Relaxed point defects in Ga8SbAs7 (R3m)

Each is one defect in a periodic cell, named by the atoms that it adds and removes. Nearby atoms may have rearranged, and its site needn't be the most stable one. Unless it was free, the lattice is the bulk crystal's, which may come from another functional.

Sb in place of one Ga atom (As112Ga127Sb17, charge +2), relaxed in r2SCAN:
256
Lattice="-16.1958 0 0 -8.0979 -14.0259 0 -8.0979 4.6753 26.4728" pbc="T T T"
Ga -20.241 -14.018 0.035
Ga -16.194 -14.007 0.031
Ga -22.262 -10.519 0.034
Ga -18.217 -10.514 0.045
Ga -14.175 -10.513 0.049
Ga -10.13 -10.519 0.04
Ga -20.232 -7.016 0.03
Ga -16.194 -7.013 0.046
Ga -12.155 -7.015 0.036
Ga -18.218 -3.509 0.041
Ga -14.175 -3.509 0.042
Ga -16.197 0.002 0.049
Ga -4.053 0.008 0.04
Sb -8.086 -7.223 2.633
Sb -10.295 -3.381 2.633
Sb -5.925 -3.413 2.634
Sb -22.281 -10.533 2.688
Sb -18.228 -10.514 2.694
Sb -14.175 -10.506 2.697
Sb -10.132 -10.538 2.691
Sb -20.227 -7.017 2.683
Sb -16.196 -7.006 2.694
Sb -12.151 -7.009 2.688
Sb -18.224 -3.49 2.692
Sb -14.194 -3.494 2.694
Sb -16.203 0.005 2.7
Sb -12.167 0.007 2.689
Sb -8.096 0.028 2.684
Sb -4.046 0.004 2.692
Ga -24.305 -11.69 3.744
Ga -20.246 -11.682 3.738
Ga -16.202 -11.666 3.737
Ga -12.166 -11.686 3.738
Ga -18.208 -8.185 3.739
Ga -14.178 -8.174 3.737
Ga -16.211 -4.677 3.735
Sb -8.116 -4.686 3.7
Ga -18.225 -1.162 3.742
Ga -14.184 -1.164 3.743
Ga -22.195 -8.215 3.771
Ga -10.183 -8.217 3.764
Ga -20.2 -4.713 3.763
Ga -12.208 -4.701 3.763
Ga -10.116 -1.08 3.773
Ga -6.088 -1.103 3.765
As -24.294 -11.694 6.182
As -20.246 -11.689 6.177
As -16.197 -11.684 6.176
As -12.148 -11.687 6.177
As -22.261 -8.203 6.198
As -18.215 -8.183 6.177
As -14.172 -8.179 6.176
As -10.125 -8.199 6.193
As -20.225 -4.672 6.192
As -16.196 -4.675 6.174
As -12.159 -4.67 6.193
As -18.218 -1.167 6.18
As -14.175 -1.168 6.181
As -10.133 -1.155 6.2
As -6.06 -1.155 6.193
As -8.095 -4.678 6.325
Ga -24.292 -9.367 6.999
Ga -20.222 -9.36 6.998
Ga -12.163 -9.357 6.996
Ga -16.192 -9.35 6.988
Ga -22.198 -5.884 7.012
Ga -18.201 -5.854 6.996
Ga -14.184 -5.85 6.995
Ga -10.182 -5.884 7.017
Ga -20.231 -2.332 6.998
Ga -16.196 -2.341 6.988
Ga -12.159 -2.331 7.002
Ga -8.093 -2.264 7.012
Ga -18.224 1.17 6.989
Ga -14.169 1.169 6.99
Ga -10.121 1.19 6.999
Ga -6.075 1.19 6.996
As -24.289 -9.358 9.446
As -20.238 -9.354 9.446
As -16.191 -9.352 9.44
As -12.144 -9.355 9.444
As -18.214 -5.847 9.445
As -14.169 -5.847 9.444
As -20.236 -2.337 9.444
As -16.192 -2.34 9.439
As -12.146 -2.337 9.448
As -18.215 1.166 9.44
As -14.167 1.166 9.441
As -10.118 1.171 9.446
As -6.068 1.17 9.444
As -22.265 -5.846 9.455
As -10.118 -5.847 9.459
As -8.092 -2.339 9.455
Ga -26.316 -10.525 10.248
Ga -22.26 -10.524 10.249
Ga -14.169 -10.52 10.25
Ga -20.232 -7.019 10.25
Ga -16.191 -7.018 10.249
Ga -18.211 -3.51 10.248
Ga -14.171 -3.51 10.248
Ga -20.239 0.002 10.248
Ga -16.191 -0.003 10.247
Ga -12.142 0.003 10.249
Ga -18.212 -10.519 10.25
Ga -24.288 -7.025 10.251
Ga -12.151 -7.021 10.251
Ga -22.256 -3.503 10.25
Ga -10.124 -3.504 10.25
Ga -8.092 0.009 10.25
As -26.316 -10.523 12.696
As -22.266 -10.523 12.697
As -18.217 -10.521 12.698
As -14.17 -10.521 12.698
As -24.291 -7.016 12.698
As -20.241 -7.016 12.698
As -16.193 -7.016 12.698
As -12.145 -7.016 12.698
As -22.266 -3.509 12.698
As -18.217 -3.509 12.697
As -14.17 -3.509 12.697
As -10.12 -3.509 12.698
As -20.242 -0.002 12.697
As -16.193 -0.003 12.696
As -12.145 -0.002 12.697
As -8.095 -0.002 12.698
Ga -26.317 -8.186 13.493
Ga -22.264 -8.186 13.493
Ga -18.215 -8.185 13.495
Ga -14.17 -8.185 13.494
Ga -24.291 -4.678 13.493
Ga -20.239 -4.679 13.493
Ga -16.193 -4.679 13.493
Ga -12.147 -4.678 13.493
Ga -22.266 -1.169 13.493
Ga -18.217 -1.171 13.493
Ga -14.17 -1.171 13.493
Ga -10.121 -1.169 13.493
Ga -20.243 2.335 13.493
Ga -16.193 2.334 13.493
Ga -12.143 2.336 13.494
Ga -8.095 2.337 13.494
As -26.323 -8.181 15.943
As -22.275 -8.181 15.944
As -18.225 -8.181 15.946
As -14.177 -8.181 15.945
As -24.299 -4.674 15.944
As -20.25 -4.674 15.944
As -16.201 -4.675 15.944
As -12.152 -4.675 15.944
As -22.274 -1.168 15.944
As -18.226 -1.168 15.944
As -14.176 -1.168 15.945
As -10.127 -1.168 15.944
As -20.251 2.339 15.944
As -16.201 2.339 15.944
As -12.151 2.339 15.945
As -8.103 2.339 15.945
Ga -28.349 -9.349 16.736
Ga -24.3 -9.349 16.736
Ga -20.251 -9.349 16.736
Ga -16.202 -9.349 16.737
Ga -26.324 -5.843 16.736
Ga -22.275 -5.843 16.737
Ga -18.226 -5.843 16.737
Ga -14.177 -5.843 16.736
Ga -24.299 -2.336 16.737
Ga -20.251 -2.336 16.736
Ga -16.202 -2.337 16.736
Ga -12.152 -2.337 16.736
Ga -22.275 1.17 16.737
Ga -18.227 1.17 16.736
Ga -14.177 1.17 16.736
Ga -10.127 1.17 16.736
As -16.196 -9.35 19.193
As -28.344 -9.349 19.191
As -24.294 -9.35 19.191
As -20.244 -9.349 19.192
As -26.318 -5.843 19.191
As -22.269 -5.843 19.192
As -18.221 -5.845 19.192
As -14.171 -5.845 19.191
As -24.294 -2.337 19.192
As -20.245 -2.337 19.192
As -16.196 -2.338 19.191
As -12.147 -2.337 19.191
As -22.27 1.169 19.192
As -18.222 1.17 19.191
As -14.171 1.17 19.191
As -10.121 1.169 19.192
Ga -28.342 -7.012 19.985
Ga -24.293 -7.012 19.985
Ga -20.245 -7.011 19.986
Ga -16.196 -7.013 19.985
Ga -26.317 -3.506 19.985
Ga -22.269 -3.506 19.986
Ga -18.221 -3.507 19.983
Ga -14.171 -3.507 19.982
Ga -24.293 0 19.987
Ga -20.245 0 19.984
Ga -16.196 0.001 19.979
Ga -12.145 0.001 19.982
Ga -22.269 3.507 19.985
Ga -18.221 3.508 19.982
Ga -14.17 3.509 19.982
Ga -10.122 3.507 19.985
As -28.35 -7.01 22.445
As -24.3 -7.008 22.445
As -20.249 -7.009 22.447
As -16.202 -7.014 22.444
As -26.324 -3.502 22.445
As -22.276 -3.502 22.446
As -18.227 -3.504 22.444
As -14.176 -3.506 22.442
As -24.299 0.006 22.447
As -20.252 0.005 22.445
As -16.2 0.004 22.44
As -12.149 0.005 22.443
As -22.279 3.513 22.444
As -18.228 3.513 22.443
As -14.175 3.514 22.442
As -10.125 3.513 22.445
Ga -30.373 -8.177 23.244
Ga -26.324 -8.174 23.239
Ga -22.276 -8.174 23.24
Ga -18.228 -8.176 23.246
Ga -28.347 -4.671 23.238
Ga -24.3 -4.67 23.243
Ga -20.253 -4.67 23.241
Ga -16.202 -4.675 23.228
Ga -26.322 -1.165 23.24
Ga -22.276 -1.165 23.242
Ga -18.226 -1.164 23.224
Ga -14.174 -1.166 23.22
Ga -24.3 2.343 23.247
Ga -20.255 2.345 23.229
Ga -16.201 2.345 23.22
Ga -12.15 2.345 23.23
As -30.37 -8.182 25.709
As -26.319 -8.175 25.705
As -22.268 -8.173 25.706
As -18.221 -8.181 25.711
As -28.341 -4.675 25.704
As -24.294 -4.672 25.708
As -20.247 -4.673 25.708
As -16.196 -4.69 25.696
As -26.314 -1.166 25.706
As -22.271 -1.166 25.708
As -18.227 -1.171 25.697
As -14.158 -1.173 25.69
As -24.295 2.341 25.712
As -20.257 2.347 25.697
As -12.136 2.348 25.699
As -16.194 2.357 25.691
Ga -16.19 -2.338 26.426
Ga -18.216 1.176 26.426
Ga -14.172 1.171 26.427

Ga in place of one As atom (As111Ga129Sb16, charge -2), relaxed in r2SCAN:
256
Lattice="-16.1958 0 0 -8.0979 -14.0259 0 -8.0979 4.6753 26.4728" pbc="T T T"
Ga -16.195 -14.008 0.011
Ga -10.116 -10.509 0.016
Ga -6.078 -10.51 0.016
Ga -20.231 -7.018 0.01
Ga -12.146 -7.016 0.012
Ga -8.093 -7.01 0.019
Ga -14.16 -3.51 0.016
Ga -10.117 -3.502 0.019
Ga -6.072 -3.506 0.019
Ga -2.036 -3.516 0.012
Ga -16.196 -0.001 0.021
Ga -12.139 -0.009 0.015
Ga -4.06 -0.009 0.013
Sb -22.266 -10.525 2.67
Sb -18.244 -10.53 2.653
Sb -14.15 -10.53 2.659
Sb -10.129 -10.524 2.671
Sb -20.238 -7.019 2.666
Sb -16.197 -6.982 2.661
Sb -12.157 -7.018 2.669
Sb -8.099 -7.012 2.669
Sb -18.213 -3.506 2.668
Sb -14.182 -3.507 2.671
Sb -10.126 -3.503 2.669
Sb -6.071 -3.501 2.67
Sb -16.2 0 2.672
Sb -12.153 0.013 2.671
Sb -8.101 0.014 2.669
Sb -4.049 0.014 2.67
Ga -24.298 -11.686 3.69
Ga -20.241 -11.681 3.721
Ga -16.2 -11.663 3.685
Ga -12.155 -11.683 3.723
Ga -22.269 -8.185 3.685
Ga -18.204 -8.193 3.682
Ga -14.194 -8.192 3.687
Ga -10.129 -8.183 3.687
Ga -20.242 -4.68 3.683
Ga -16.2 -4.678 3.724
Ga -12.154 -4.678 3.686
Ga -8.1 -4.674 3.687
Ga -18.23 -1.171 3.689
Ga -14.172 -1.17 3.689
Ga -10.127 -1.163 3.686
Ga -6.077 -1.161 3.686
As -24.29 -11.694 6.139
As -16.192 -11.692 6.138
As -22.265 -8.186 6.136
As -18.217 -8.184 6.137
As -14.166 -8.184 6.141
As -10.116 -8.185 6.137
As -20.24 -4.678 6.134
As -12.142 -4.678 6.137
As -8.092 -4.678 6.136
As -18.214 -1.172 6.139
As -14.168 -1.17 6.139
As -10.12 -1.172 6.136
As -6.068 -1.173 6.137
As -20.251 -11.697 6.162
As -12.132 -11.696 6.164
As -16.192 -4.667 6.164
Ga -24.287 -9.355 6.938
Ga -20.237 -9.353 6.942
Ga -16.19 -9.353 6.94
Ga -12.142 -9.352 6.943
Ga -22.262 -5.848 6.935
Ga -18.216 -5.849 6.941
Ga -14.165 -5.848 6.943
Ga -10.117 -5.847 6.936
Ga -20.237 -2.341 6.937
Ga -12.142 -2.34 6.938
Ga -8.092 -2.339 6.936
Ga -18.21 1.163 6.95
Ga -10.116 1.167 6.942
Ga -6.069 1.166 6.941
Ga -16.189 -2.334 6.95
Ga -14.171 1.163 6.95
As -24.287 -9.356 9.4
As -20.236 -9.354 9.404
As -16.187 -9.357 9.403
As -12.139 -9.354 9.404
As -22.262 -5.85 9.399
As -18.213 -5.852 9.403
As -14.161 -5.852 9.404
As -10.115 -5.85 9.399
As -20.237 -2.344 9.399
As -16.188 -2.34 9.409
As -12.139 -2.343 9.4
As -8.09 -2.343 9.399
As -18.21 1.161 9.409
As -14.165 1.162 9.409
As -10.112 1.163 9.404
As -6.067 1.163 9.403
Ga -26.311 -10.525 10.206
Ga -22.26 -10.524 10.205
Ga -18.211 -10.525 10.208
Ga -14.163 -10.526 10.209
Ga -24.285 -7.019 10.205
Ga -20.236 -7.018 10.208
Ga -16.187 -7.021 10.208
Ga -12.137 -7.019 10.21
Ga -22.26 -3.513 10.204
Ga -18.212 -3.514 10.205
Ga -14.162 -3.514 10.205
Ga -10.113 -3.512 10.204
Ga -20.238 -0.006 10.205
Ga -16.187 -0.005 10.213
Ga -12.136 -0.006 10.205
Ga -8.089 -0.007 10.209
As -26.321 -10.525 12.663
As -22.271 -10.523 12.663
As -18.223 -10.522 12.666
As -14.176 -10.524 12.667
As -24.297 -7.016 12.663
As -20.248 -7.016 12.665
As -16.198 -7.018 12.666
As -12.149 -7.016 12.667
As -22.272 -3.511 12.663
As -18.222 -3.51 12.662
As -14.175 -3.51 12.662
As -10.125 -3.51 12.663
As -20.248 -0.004 12.663
As -16.199 -0.004 12.664
As -12.149 -0.003 12.663
As -8.1 -0.005 12.666
Ga -26.322 -8.187 13.468
Ga -22.273 -8.185 13.469
Ga -18.224 -8.185 13.471
Ga -14.174 -8.186 13.47
Ga -24.297 -4.679 13.471
Ga -20.247 -4.679 13.469
Ga -16.199 -4.68 13.469
Ga -12.151 -4.678 13.468
Ga -22.272 -1.173 13.469
Ga -18.223 -1.172 13.464
Ga -14.175 -1.172 13.463
Ga -10.125 -1.172 13.469
Ga -20.249 2.334 13.469
Ga -16.199 2.332 13.464
Ga -12.15 2.335 13.47
Ga -8.102 2.333 13.471
As -26.322 -8.184 15.921
As -22.275 -8.182 15.922
As -18.225 -8.182 15.925
As -14.176 -8.183 15.925
As -24.299 -4.676 15.925
As -20.249 -4.674 15.922
As -16.2 -4.677 15.923
As -12.151 -4.675 15.921
As -22.273 -1.17 15.922
As -18.219 -1.167 15.915
As -14.179 -1.168 15.915
As -10.127 -1.17 15.922
As -20.251 2.336 15.924
As -16.2 2.33 15.915
As -12.15 2.338 15.924
As -8.103 2.337 15.925
Ga -28.346 -9.351 16.728
Ga -24.298 -9.361 16.717
Ga -16.201 -9.351 16.73
Ga -20.251 -9.349 16.729
Ga -26.325 -5.846 16.732
Ga -22.273 -5.844 16.732
Ga -18.226 -5.843 16.728
Ga -14.175 -5.844 16.728
Ga -24.298 -2.337 16.732
Ga -20.241 -2.332 16.72
Ga -16.199 -2.338 16.726
Ga -12.158 -2.334 16.719
Ga -22.275 1.167 16.73
Ga -18.225 1.169 16.726
Ga -14.175 1.168 16.727
Ga -10.127 1.168 16.73
As -24.294 -9.363 19.16
As -16.196 -9.351 19.183
As -28.344 -9.35 19.179
As -20.244 -9.35 19.18
As -26.315 -5.844 19.179
As -22.272 -5.843 19.18
As -18.221 -5.845 19.179
As -14.169 -5.846 19.18
As -24.293 -2.344 19.18
As -20.234 -2.333 19.163
As -16.195 -2.337 19.176
As -12.157 -2.334 19.161
As -22.271 1.166 19.181
As -18.221 1.168 19.176
As -14.169 1.168 19.178
As -10.119 1.166 19.182
Ga -28.335 -7.01 19.99
Ga -24.293 -7.035 19.983
Ga -20.249 -7.01 19.989
Ga -16.195 -7.01 19.984
Ga -26.336 -3.497 19.984
Ga -22.25 -3.497 19.987
Ga -18.218 -3.504 19.981
Ga -14.171 -3.505 19.982
Ga -24.292 -0.01 19.993
Ga -20.242 -0.002 19.982
Ga -16.194 0.001 19.981
Ga -12.146 -0.003 19.983
Ga -22.267 3.504 19.986
Ga -18.218 3.505 19.979
Ga -14.172 3.506 19.982
Ga -10.123 3.504 19.987
As -28.337 -7.01 22.442
As -24.295 -7.005 22.413
As -20.254 -7.008 22.441
As -16.2 -7.014 22.437
As -26.313 -3.515 22.415
As -22.278 -3.515 22.418
As -18.224 -3.506 22.432
As -14.174 -3.505 22.433
As -24.291 -0.012 22.445
As -20.248 0.001 22.433
As -16.197 0.004 22.434
As -12.141 -0.002 22.435
As -22.275 3.508 22.438
As -18.224 3.51 22.43
As -14.173 3.51 22.433
As -10.124 3.508 22.44
Ga -30.364 -8.176 23.239
Ga -26.299 -8.178 23.25
Ga -18.231 -8.176 23.241
Ga -28.335 -4.661 23.249
Ga -16.2 -4.67 23.233
Ga -18.223 -1.166 23.233
Ga -14.171 -1.165 23.233
Ga -24.297 2.328 23.241
Ga -20.244 2.338 23.234
Ga -16.2 2.344 23.234
Ga -12.154 2.336 23.237
Ga -22.288 -8.176 23.252
Ga -24.298 -4.679 23.334
Ga -20.257 -4.661 23.251
Ga -26.321 -1.192 23.255
Ga -22.26 -1.191 23.253
As -30.368 -8.183 25.697
As -26.34 -8.183 25.708
As -22.25 -8.177 25.71
As -18.222 -8.182 25.699
As -28.36 -4.69 25.706
Ga -24.295 -4.68 25.711
As -20.226 -4.688 25.708
As -16.194 -4.674 25.692
As -26.303 -1.16 25.712
As -22.268 -1.152 25.711
As -18.213 -1.164 25.692
As -14.167 -1.168 25.692
As -24.294 2.335 25.698
As -20.245 2.337 25.692
As -16.192 2.344 25.694
As -12.146 2.336 25.694
Ga -26.257 -5.803 26.448
Ga -22.329 -5.797 26.454
Ga -24.281 -2.418 26.458
